Relaxed structures from a DFT study of these cases:
- Hf on In's site near the interface of amorphous Al2O3 on amorphous In3GaZn2O8
- Hf on In's site with added H near the interface of amorphous Al2O3 on amorphous In3GaZn2O8

They can include metastable forms and reference structures, such as a clean host or a free molecule. Learned potentials proposed many of the starting structures, and made any amorphous part.

A periodic cell (Al52Ga10HHfIn29O158Zn20, charge +2), relaxed in r2SCAN:
271
Lattice="11 0 0 0 11 0 0 0 26.1985" pbc="T T T"
O 0.362 10.126 0.21
In 8.293 3.51 0.32
O 7.538 9.46 0.26
In 2.541 3.769 0.591
O 5.577 7.125 0.604
Zn 6.89 0.211 0.815
Zn 3.572 0.376 0.771
Ga 5.742 5.241 1.041
O 9.263 5.184 0.985
O 5.978 3.198 1.15
In 3.507 7.46 1.094
In 9.407 9.158 1.093
O 1.361 7.779 1.191
O 3.86 5.219 1.411
In 0.107 6.086 1.414
Zn 0.05 2.517 1.563
O 9.192 2.255 1.691
O 3.295 9.701 1.724
O 3.306 2.079 1.907
Zn 1.358 9.749 1.95
O 1.056 4.023 2.282
O 9.433 7.525 2.425
O 5.837 0.121 2.461
O 0.869 0.855 2.51
O 8.852 10.556 2.579
Zn 8.462 5.747 2.66
In 5.33 2.148 2.786
O 6.535 5.627 2.764
O 3.986 7.281 3.165
Ga 10.351 0.18 3.433
Ga 2.327 1.592 3.437
Zn 4.11 5.196 3.393
Zn 8.871 2.787 3.489
In 4.317 9.504 3.538
O 0.567 6.559 3.637
O 0.24 9.508 3.633
O 7.172 2.02 3.906
O 9.437 4.552 4.006
Ga 10.191 7.785 4.12
In 7.285 10.732 4.122
O 4.686 3.539 4.227
Zn 2.325 7.16 4.233
O 6.16 8.959 4.25
O 3.494 0.39 4.263
In 0.639 4.471 4.31
In 6.412 6.91 4.539
O 10.046 1.546 4.581
O 2.654 5.336 4.83
O 1.77 2.597 4.885
O 8.539 7.169 5.038
O 2.964 8.736 5.194
Zn 1.206 9.545 5.343
In 6.343 2.908 5.603
O 8.773 10.208 5.647
O 6.842 5.013 5.695
O 6.308 0.568 5.898
O 10.851 8.168 5.913
Zn 4.286 0.575 5.99
In 8.947 5.048 6.037
In 3.174 3.875 6.108
O 0.084 4.844 6.319
O 5.248 6.99 6.32
In 9.208 1.102 6.444
Zn 1.248 1.573 6.519
O 4.549 2.417 6.645
O 8.162 2.978 6.76
In 8.865 8.438 6.84
O 1.369 10.639 6.887
Zn 0.376 6.593 6.996
In 3.896 8.277 7.058
Zn 5.859 5.477 7.325
O 4.378 10.315 7.535
O 10.704 1.821 7.586
O 2.132 2.91 7.702
O 9.359 6.479 7.659
O 1.812 7.76 7.84
In 6.494 10.826 7.843
O 7.194 8.846 8.068
O 4.195 4.777 8.152
Ga 0.96 9.47 8.212
O 8.37 0.594 8.36
In 3.986 2.623 8.703
O 10.211 9.192 8.81
O 5.926 1.662 8.913
In 7.783 2.757 8.852
O 6.856 4.826 8.957
In 0.389 3.066 9.053
Zn 8.682 5.599 9.238
O 4.353 8.103 9.273
Zn 2.341 7.247 9.632
O 9.463 3.853 9.669
In 4.007 10.229 9.651
O 1.841 9.75 9.841
In 6.555 8.202 9.922
O 3.251 1.119 9.972
In 9.328 0.061 10.106
In 4.978 5.149 10.096
Ga 10.177 8.046 10.335
O 10.813 1.43 10.431
O 1.858 3.715 10.388
O 8.5 7.21 10.406
O 5.973 10.178 10.493
Zn 1.476 0.57 10.613
O 0.578 6.901 10.572
O 4.661 3.227 10.754
Zn 5.968 1.647 10.922
O 7.954 1.628 10.856
O 3.236 6.255 11.03
H 2.425 9.264 11.14
O 5.964 6.576 11.26
O 9.888 9.52 11.504
Ga 3.019 2.762 11.604
In 9.26 2.882 11.831
In 1.398 5.273 11.827
O 3.175 9.222 11.839
Zn 7.907 6.333 12.119
O 2.122 1.277 12.339
Hf 4.321 7.508 12.256
O 10.845 3.964 12.406
O 7.927 4.486 12.53
O 5.28 1.245 12.695
Zn 5.828 10.46 12.7
O 5.875 8.593 12.822
O 2.912 4.117 12.85
O 10.011 1.37 13.307
Ga 9.871 9.004 13.296
O 8.557 7.679 13.392
Ga 0.827 1.442 13.61
O 0.569 8.347 13.725
In 2.334 9.469 13.749
O 0.867 5.667 13.968
O 3.485 7.455 13.98
Al 10.934 4.21 14.133
Ga 5.874 2.065 14.22
O 5.662 3.905 14.219
Al 7.523 4.212 14.239
O 7.688 2.409 14.448
Zn 3.807 4.42 14.435
In 7.059 8.469 14.623
O 6.466 10.486 14.645
O 1.284 10.978 14.642
O 0.922 2.888 14.736
O 9.424 9.925 14.838
O 9.395 4.519 14.929
Al 0.674 7.053 14.949
In 9.117 1.068 15.225
O 7.246 5.718 15.312
O 3.028 9.344 15.702
O 10.134 7.237 15.827
O 5.232 1.548 15.925
O 4.023 5.753 15.937
Al 8.931 5.924 15.942
Al 3.618 7.597 15.906
O 5.58 7.665 15.957
O 1.887 6.864 16.18
Al 6.163 0.052 16.283
O 2.998 3.513 16.278
Al 9.733 8.954 16.325
Al 1.809 10.515 16.345
Al 5.754 5.825 16.398
Al 1.192 2.637 16.506
O 8.04 8.476 16.624
O 10.364 2.067 16.689
Al 2.337 5.177 16.713
O 7.829 0.384 16.818
O 2.032 1.149 16.909
Al 4.522 2.841 16.97
O 0.623 4.311 17.041
O 0.265 9.689 16.964
O 5.731 4.151 17.211
O 5.471 9.837 17.367
Al 9.75 3.543 17.468
O 8.853 5.113 17.497
Al 6.513 8.265 17.508
O 8.018 2.85 17.879
O 3.816 7.759 17.862
O 6.603 6.395 17.964
Al 7.245 4.425 18.133
O 2.57 10.239 18.194
Al 7.894 1.194 18.387
Al 4.082 9.409 18.369
O 4.18 2.014 18.463
O 2.519 5.311 18.457
Al 2.506 1.131 18.744
Al 0.805 9.609 18.71
O 1.4 2.584 18.834
Al 2.694 6.965 18.976
Al 1.097 4.377 19.127
O 6.441 0.573 19.193
O 10.163 3.49 19.245
O 1.305 7.99 19.186
O 6.798 8.545 19.254
O 10.132 9.092 19.315
O 9.316 0.873 19.398
O 0.007 5.744 19.491
O 0.789 0.214 19.574
Al 10.867 1.85 19.578
Al 7.192 6.812 19.698
O 7.484 4.742 19.882
Al 10.642 7.436 19.95
Al 5.04 1.526 19.972
Al 9.408 5.044 20.036
O 8.897 6.814 20.062
O 4.51 9.364 20.15
Al 6.358 9.984 20.329
Al 9.454 10.349 20.307
O 3.333 0.86 20.413
O 3.429 6.788 20.557
O 5.881 2.834 20.944
O 1.835 4.319 20.904
O 5.912 6.396 20.871
O 7.948 10.209 21.11
O 0.416 1.912 21.306
Al 6.093 4.644 21.312
Al 4.813 7.766 21.313
O 5.536 0.357 21.422
Al 0.93 0.2 21.499
Al 3.759 10.456 21.522
Al 2.94 5.503 21.649
O 2.039 9.823 21.561
O 9.771 4.673 21.735
O 0.133 7.423 21.659
O 10.391 10.412 21.773
O 6.159 8.777 21.972
Al 1.379 3.098 22.099
O 4.353 4.569 22.198
Al 6.435 1.69 22.27
Al 1.685 8.163 22.415
Al 0.144 5.765 22.583
O 3.622 8.319 22.583
O 8.124 2.166 22.675
Al 7.555 9.517 22.686
O 7.152 4.793 22.813
O 1.923 6.335 22.813
Al 8.711 3.893 22.914
O 2.772 2.393 22.979
O 0.696 4.079 23.327
O 3.945 10.901 23.338
O 0.99 0.425 23.46
Al 4.128 3.395 23.508
O 8.988 8.868 23.503
Al 10.451 9.993 23.47
O 7.029 0.012 23.636
O 5.569 2.366 23.684
Al 2.625 0.876 23.903
O 0.741 8.806 23.89
O 10.096 5.931 24
O 5.016 6.438 24.035
Al 8.376 1.28 24.24
Al 6.55 5.732 24.22
Al 4.126 7.888 24.207
Al 5.376 10.767 24.381
Al 9.293 7.371 24.489
O 9.794 0.299 24.593
O 9.281 3.451 24.555
O 7.576 7.07 24.839
O 5.375 9.063 24.825
Al 10.97 4.086 24.915
O 3.998 3.399 25.285
Al 0.479 0.708 25.37
O 2.811 8.046 25.355
O 2.303 0.744 25.587
Al 5.668 2.591 25.596
O 6.567 4.571 25.557
O 7.427 1.76 25.66
Al 1.021 8.445 25.652
O 5.159 0.754 25.845
O 0.384 2.463 25.81
Al 6.552 8.173 25.817
O 10.258 7.825 25.886
O 1.037 5.044 25.982

A periodic cell (Al52Ga10HHfIn29O158Zn20, charge +2), relaxed in r2SCAN:
271
Lattice="11 0 0 0 11 0 0 0 26.1985" pbc="T T T"
O 0.367 10.123 0.204
In 8.3 3.503 0.315
O 7.537 9.452 0.262
In 2.539 3.752 0.596
O 5.577 7.115 0.612
Zn 6.891 0.203 0.815
Zn 3.574 0.361 0.769
Ga 5.741 5.23 1.048
O 9.259 5.177 0.992
In 3.503 7.447 1.1
In 9.409 9.155 1.094
O 5.976 3.184 1.152
O 1.358 7.772 1.189
O 3.859 5.203 1.418
In 0.106 6.076 1.407
Zn 0.046 2.49 1.567
O 9.186 2.247 1.696
O 3.294 9.689 1.731
O 3.304 2.056 1.916
Zn 1.355 9.748 1.944
O 1.055 4 2.279
O 9.44 7.511 2.416
O 5.836 0.105 2.463
O 0.86 0.837 2.53
O 8.85 10.551 2.582
Zn 8.455 5.741 2.665
In 5.332 2.131 2.788
O 6.529 5.61 2.774
O 3.986 7.262 3.172
Ga 2.326 1.573 3.449
Zn 4.105 5.167 3.398
Ga 10.339 0.161 3.462
Zn 8.866 2.769 3.495
In 4.31 9.485 3.549
O 0.579 6.538 3.63
O 0.232 9.484 3.622
O 7.172 1.992 3.93
O 9.435 4.536 4.007
Ga 10.204 7.761 4.106
In 7.272 10.711 4.126
O 4.684 3.51 4.234
O 3.481 0.363 4.283
In 0.638 4.453 4.307
Zn 2.336 7.132 4.251
O 6.156 8.935 4.252
O 10.057 1.546 4.601
In 6.388 6.89 4.556
O 2.656 5.306 4.835
O 1.764 2.585 4.892
O 8.54 7.143 5.018
O 2.976 8.711 5.211
Zn 1.219 9.519 5.31
In 6.32 2.889 5.609
O 8.801 10.204 5.605
O 6.831 5.001 5.701
O 6.276 0.524 5.919
O 10.867 8.136 5.905
Zn 4.247 0.539 6.028
In 8.944 5.044 6.029
In 3.155 3.859 6.141
O 0.087 4.824 6.322
O 5.209 6.968 6.344
In 9.175 1.091 6.446
Zn 1.192 1.568 6.504
O 4.537 2.39 6.664
O 8.143 2.967 6.769
In 8.881 8.422 6.79
O 1.356 10.638 6.83
Zn 0.394 6.57 7.023
In 3.87 8.267 7.105
Zn 5.847 5.455 7.333
O 4.317 10.311 7.627
O 10.678 1.719 7.653
O 2.109 2.861 7.714
O 9.364 6.46 7.658
O 1.809 7.765 7.871
O 7.174 8.783 7.937
In 6.432 10.784 7.869
O 4.164 4.737 8.132
Ga 0.943 9.487 8.161
O 8.308 0.572 8.35
In 3.971 2.584 8.721
O 10.185 9.207 8.779
In 7.731 2.745 8.85
O 5.899 1.663 9.006
O 6.818 4.856 8.973
In 0.39 3.026 9.071
Zn 8.701 5.542 9.223
O 4.421 8.116 9.331
O 9.434 3.787 9.668
In 6.599 7.988 9.735
Zn 2.209 7.516 9.802
O 1.792 9.683 9.815
In 3.908 10.185 9.792
In 9.403 0.065 10.012
O 3.223 1.117 10.03
In 4.82 5.225 10.082
O 6.125 10.079 10.187
Ga 10.135 8.057 10.316
O 1.851 3.749 10.373
O 8.498 7.162 10.378
O 10.848 1.414 10.478
O 0.491 6.886 10.58
Zn 1.47 0.447 10.703
H 6.691 10.703 10.666
O 4.604 3.296 10.773
O 7.926 1.565 10.883
Zn 5.98 1.933 11.053
O 3.188 6.392 11.073
O 5.957 6.563 11.231
O 9.85 9.528 11.473
Ga 2.953 2.761 11.598
In 9.263 2.845 11.837
In 1.393 5.308 11.82
O 3.624 9.533 11.955
Zn 7.897 6.322 12.12
Hf 4.409 7.66 12.215
O 2.1 1.277 12.369
O 10.85 3.952 12.389
O 7.921 4.457 12.512
O 5.3 1.254 12.73
O 2.88 4.118 12.844
O 6.088 8.631 12.755
Zn 5.474 10.418 13.015
O 9.997 1.374 13.327
Ga 9.887 8.997 13.265
O 8.636 7.614 13.401
Ga 0.808 1.458 13.638
In 2.365 9.537 13.636
O 0.607 8.382 13.673
O 0.851 5.693 13.935
O 3.564 7.505 13.927
Al 10.938 4.225 14.113
O 5.673 3.919 14.205
Al 7.54 4.22 14.235
Ga 5.881 2.087 14.265
Zn 3.832 4.484 14.378
O 7.691 2.418 14.479
In 7.131 8.477 14.613
O 1.256 10.967 14.619
O 0.915 2.91 14.747
O 6.375 10.447 14.744
O 9.386 9.906 14.811
O 9.399 4.531 14.911
Al 0.694 7.091 14.906
In 9.121 1.072 15.244
O 7.258 5.731 15.3
O 3.035 9.367 15.633
O 10.162 7.252 15.807
O 4.038 5.773 15.897
Al 8.95 5.943 15.921
Al 3.64 7.629 15.852
O 5.604 7.686 15.947
O 5.231 1.571 15.956
O 1.91 6.883 16.128
O 2.991 3.536 16.28
Al 9.745 8.956 16.311
Al 1.817 10.514 16.304
Al 6.143 0.072 16.357
Al 5.764 5.849 16.381
Al 1.204 2.652 16.518
O 8.062 8.469 16.633
O 10.369 2.073 16.699
Al 2.344 5.202 16.685
O 7.831 0.39 16.829
O 2.043 1.148 16.879
O 0.268 9.701 16.942
Al 4.512 2.878 16.976
O 0.616 4.332 17.038
O 5.732 4.176 17.201
O 5.468 9.838 17.41
Al 9.759 3.564 17.458
O 8.861 5.132 17.479
Al 6.521 8.273 17.505
O 3.812 7.762 17.839
O 8.023 2.87 17.872
O 6.609 6.406 17.959
Al 7.251 4.449 18.12
O 2.571 10.24 18.172
Al 7.905 1.218 18.391
O 2.52 5.325 18.433
Al 4.071 9.4 18.378
O 4.177 2.037 18.463
Al 2.51 1.131 18.721
Al 0.807 9.617 18.688
O 1.402 2.588 18.795
Al 2.696 6.971 18.96
Al 1.098 4.388 19.103
O 6.444 0.593 19.182
O 10.172 3.501 19.237
O 1.309 8 19.171
O 6.808 8.551 19.255
O 10.136 9.101 19.302
O 9.321 0.884 19.4
O 0.014 5.754 19.489
O 0.797 0.22 19.557
Al 10.875 1.857 19.561
Al 7.199 6.819 19.697
O 7.49 4.754 19.873
Al 10.648 7.447 19.943
Al 5.04 1.54 19.964
Al 9.414 5.052 20.034
O 8.904 6.823 20.062
O 4.509 9.363 20.153
Al 6.361 9.99 20.321
Al 9.456 10.354 20.299
O 3.336 0.861 20.396
O 3.432 6.791 20.541
O 5.886 2.844 20.941
O 1.845 4.315 20.883
O 5.917 6.402 20.871
O 7.95 10.217 21.104
O 0.43 1.915 21.288
Al 6.098 4.651 21.31
Al 4.813 7.77 21.309
O 5.539 0.366 21.412
Al 0.938 0.201 21.485
Al 3.765 10.469 21.513
Al 2.942 5.503 21.632
O 2.049 9.827 21.557
O 9.772 4.673 21.731
O 0.139 7.432 21.652
O 10.398 10.413 21.762
O 6.157 8.784 21.97
Al 1.388 3.101 22.086
O 4.355 4.574 22.194
Al 6.434 1.699 22.266
Al 1.692 8.163 22.41
Al 0.145 5.769 22.575
O 3.623 8.302 22.587
O 8.125 2.163 22.677
Al 7.558 9.517 22.677
O 7.156 4.792 22.813
O 1.924 6.329 22.799
Al 8.716 3.892 22.913
O 2.779 2.395 22.971
O 0.7 4.075 23.317
O 3.951 10.9 23.33
O 0.995 0.429 23.452
Al 4.13 3.402 23.508
O 8.991 8.865 23.492
Al 10.456 9.989 23.458
O 7.029 0.004 23.636
O 5.57 2.371 23.682
Al 2.631 0.877 23.896
O 0.748 8.807 23.885
O 10.101 5.939 23.991
O 5.017 6.422 24.05
Al 8.371 1.263 24.236
Al 6.555 5.724 24.226
Al 4.125 7.873 24.21
Al 5.376 10.754 24.379
Al 9.293 7.372 24.484
O 9.797 0.292 24.583
O 9.289 3.458 24.554
O 7.577 7.066 24.841
O 5.372 9.052 24.828
Al 10.98 4.074 24.909
O 3.997 3.391 25.286
Al 0.484 0.7 25.36
O 2.811 8.034 25.357
O 2.31 0.738 25.58
Al 5.669 2.585 25.595
O 6.57 4.562 25.563
Al 1.022 8.441 25.649
O 7.43 1.754 25.657
O 5.162 0.745 25.843
O 0.385 2.451 25.811
Al 6.55 8.164 25.822
O 10.257 7.827 25.881
O 1.04 5.032 25.98

A periodic cell (Al52Ga10HHfIn29O158Zn20, charge +2), relaxed in HSE06:
271
Lattice="11 0 0 0 11 0 0 0 26.1985" pbc="T T T"
O 0.323 10.056 0.206
O 7.529 9.466 0.251
In 8.244 3.522 0.393
In 2.577 3.755 0.646
O 5.529 7.172 0.602
Zn 6.912 0.225 0.794
Zn 3.599 0.337 0.767
O 9.237 5.17 1.021
Ga 5.736 5.294 1.036
O 5.996 3.204 1.142
In 3.467 7.462 1.089
O 1.317 7.71 1.143
In 9.378 9.097 1.068
O 3.866 5.219 1.415
In 0.092 6.018 1.402
Zn 0.059 2.438 1.598
O 9.192 2.256 1.705
O 3.27 9.669 1.741
O 3.305 2.039 1.917
Zn 1.333 9.705 1.937
O 1.052 3.985 2.277
O 5.844 0.132 2.437
O 9.449 7.499 2.402
O 0.862 0.802 2.545
O 8.851 10.503 2.575
Zn 8.456 5.739 2.704
In 5.354 2.14 2.766
O 6.516 5.661 2.759
O 3.93 7.264 3.151
Zn 4.114 5.169 3.405
Ga 10.331 0.11 3.46
Ga 2.336 1.536 3.454
Zn 8.878 2.723 3.525
O 0.561 6.512 3.619
In 4.266 9.448 3.563
O 0.24 9.452 3.623
O 7.164 1.975 3.936
O 9.431 4.507 4.015
Ga 10.199 7.749 4.099
In 7.254 10.703 4.121
O 4.702 3.498 4.203
O 6.129 8.938 4.211
O 3.474 0.324 4.292
In 0.634 4.446 4.306
Zn 2.314 7.102 4.262
O 10.044 1.48 4.605
In 6.404 6.905 4.56
O 2.658 5.275 4.835
O 1.761 2.574 4.872
O 8.525 7.14 4.997
O 2.944 8.682 5.228
Zn 1.193 9.496 5.346
In 6.318 2.883 5.602
O 8.769 10.182 5.61
O 6.838 4.99 5.685
O 6.31 0.512 5.949
O 10.82 8.126 5.896
Zn 4.299 0.521 6.015
In 8.94 5.017 6.028
In 3.136 3.83 6.135
O 0.074 4.846 6.295
O 5.214 6.968 6.307
In 9.154 1.059 6.455
Zn 1.161 1.577 6.498
O 4.534 2.388 6.632
O 8.123 2.952 6.751
In 8.842 8.411 6.792
O 1.226 10.646 6.845
Zn 0.355 6.579 7.029
In 3.863 8.234 7.096
Zn 5.849 5.455 7.311
O 10.622 1.896 7.558
O 9.319 6.452 7.636
O 4.331 10.282 7.595
O 2.124 2.839 7.718
O 1.764 7.764 7.863
In 6.439 10.796 7.926
O 7.179 8.81 7.996
O 4.172 4.715 8.116
Ga 0.903 9.472 8.18
O 8.334 0.57 8.375
In 3.995 2.577 8.697
In 7.783 2.766 8.831
O 10.166 9.192 8.822
O 5.935 1.694 8.936
O 6.812 4.844 8.959
In 0.389 3.022 9.062
Zn 8.649 5.589 9.232
O 4.357 8.016 9.231
O 9.456 3.84 9.67
In 3.91 10.14 9.728
Zn 2.21 7.518 9.794
In 6.533 8.106 9.807
O 1.809 9.695 9.789
O 3.269 1.112 10.013
In 4.831 5.233 10.043
In 9.316 0.068 10.105
Ga 10.108 8.057 10.342
O 5.974 10.089 10.334
O 10.847 1.377 10.413
O 1.826 3.751 10.376
O 8.454 7.188 10.415
O 0.49 6.915 10.627
Zn 1.495 0.461 10.665
O 4.644 3.3 10.769
O 7.98 1.661 10.856
Zn 5.992 1.778 10.927
O 3.182 6.369 11.076
O 5.919 6.576 11.234
Ga 2.971 2.766 11.55
O 9.816 9.519 11.519
In 9.296 2.916 11.794
In 1.407 5.311 11.822
O 3.562 9.431 11.939
Zn 7.837 6.365 12.165
O 2.097 1.308 12.337
Hf 4.358 7.599 12.274
Zn 5.606 10.347 12.348
O 10.857 3.997 12.413
O 5.375 1.177 12.648
O 7.901 4.468 12.553
O 2.944 4.126 12.812
O 6.016 8.581 12.872
H 5.478 3.781 13.049
Ga 9.881 8.962 13.297
O 10.015 1.451 13.358
O 8.569 7.648 13.48
Ga 0.834 1.464 13.63
O 0.6 8.382 13.724
In 2.388 9.511 13.663
O 5.605 3.709 14.005
O 0.895 5.681 13.976
O 3.487 7.476 13.971
Al 10.97 4.222 14.138
Ga 6.023 1.647 14.283
Al 7.631 4.147 14.264
Zn 3.664 4.321 14.496
O 7.689 2.393 14.565
In 7.092 8.675 14.635
O 1.303 10.977 14.609
O 0.971 2.913 14.751
O 9.39 9.922 14.825
O 6.439 10.693 14.756
O 9.418 4.527 14.918
Al 0.705 7.082 14.94
In 9.164 1.064 15.268
O 7.216 5.594 15.311
O 3.031 9.352 15.661
O 10.151 7.247 15.816
O 4.034 5.75 15.89
Al 8.916 5.954 15.9
Al 3.626 7.613 15.866
O 5.612 7.68 15.931
O 5.266 1.587 16.022
O 1.903 6.877 16.18
O 3.014 3.534 16.296
Al 9.746 8.955 16.315
Al 1.827 10.518 16.306
Al 5.75 5.855 16.386
Al 6.194 0.11 16.471
Al 1.202 2.647 16.537
O 8.044 8.485 16.609
O 10.383 2.097 16.69
Al 2.33 5.205 16.728
O 7.901 0.388 16.885
O 2.048 1.151 16.894
O 0.272 9.706 16.936
Al 4.53 2.871 17.021
O 0.637 4.337 17.02
O 5.731 4.179 17.195
Al 9.773 3.587 17.448
O 5.474 9.814 17.395
O 8.87 5.15 17.465
Al 6.517 8.252 17.502
O 8.04 2.895 17.869
O 6.614 6.403 17.944
O 3.821 7.745 17.85
Al 7.257 4.469 18.103
O 2.578 10.245 18.175
Al 7.927 1.255 18.42
Al 4.069 9.391 18.366
O 4.167 2.06 18.504
O 2.523 5.318 18.465
Al 2.51 1.136 18.741
Al 0.814 9.629 18.683
O 1.408 2.602 18.794
Al 2.69 6.974 18.976
O 6.429 0.62 19.13
Al 1.092 4.393 19.132
O 10.195 3.519 19.213
O 1.311 8.013 19.168
O 6.788 8.537 19.247
O 10.14 9.118 19.284
O 9.335 0.916 19.419
O 0.804 0.234 19.548
O 0.014 5.775 19.451
Al 10.886 1.874 19.569
Al 7.19 6.81 19.703
O 7.488 4.78 19.855
Al 10.643 7.46 19.923
Al 5.048 1.559 19.996
Al 9.414 5.069 19.99
O 8.903 6.835 20.031
O 4.499 9.371 20.138
Al 6.345 9.993 20.302
Al 9.461 10.368 20.284
O 3.326 0.877 20.413
O 3.413 6.795 20.563
O 1.818 4.335 20.916
O 5.905 6.403 20.875
O 5.902 2.854 20.974
O 7.943 10.23 21.058
O 0.446 1.92 21.285
Al 6.102 4.654 21.34
Al 4.806 7.778 21.314
O 5.553 0.386 21.377
Al 0.943 0.206 21.484
O 2.045 9.829 21.544
Al 3.764 10.478 21.497
O 0.125 7.443 21.632
O 9.817 4.655 21.651
Al 2.921 5.519 21.667
O 10.394 10.428 21.745
O 6.143 8.816 21.949
Al 1.356 3.119 22.109
O 4.336 4.586 22.219
Al 6.494 1.695 22.315
Al 1.667 8.173 22.398
Al 0.085 5.777 22.543
O 3.599 8.306 22.58
O 8.149 2.312 22.7
Al 7.524 9.599 22.654
O 7.154 4.87 22.835
O 1.862 6.329 22.816
O 2.738 2.43 23.022
Al 8.794 4.118 22.994
O 0.618 4.072 23.342
O 3.956 10.934 23.29
O 0.999 0.428 23.432
Al 10.413 10.006 23.438
Al 4.122 3.407 23.525
O 8.94 8.914 23.468
O 6.997 0.1 23.554
O 5.56 2.389 23.691
O 9.778 5.898 23.773
Al 2.627 0.871 23.886
O 0.705 8.816 23.863
O 4.971 6.461 24.058
Al 6.51 5.777 24.234
Al 4.101 7.923 24.211
Al 8.534 1.528 24.265
Al 5.385 10.817 24.341
Al 9.203 7.392 24.416
O 9.81 0.33 24.565
O 9.325 3.365 24.608
O 7.51 7.129 24.836
O 5.345 9.113 24.808
Al 0.057 3.836 24.969
O 3.993 3.39 25.306
O 2.777 8.049 25.347
Al 0.51 0.594 25.357
O 2.325 0.602 25.556
O 7.44 1.795 25.648
Al 5.67 2.586 25.59
O 6.568 4.63 25.581
Al 0.978 8.405 25.621
O 5.171 0.764 25.832
O 0.441 2.316 25.848
O 10.22 7.773 25.797
Al 6.501 8.219 25.813
O 1.004 4.927 25.98
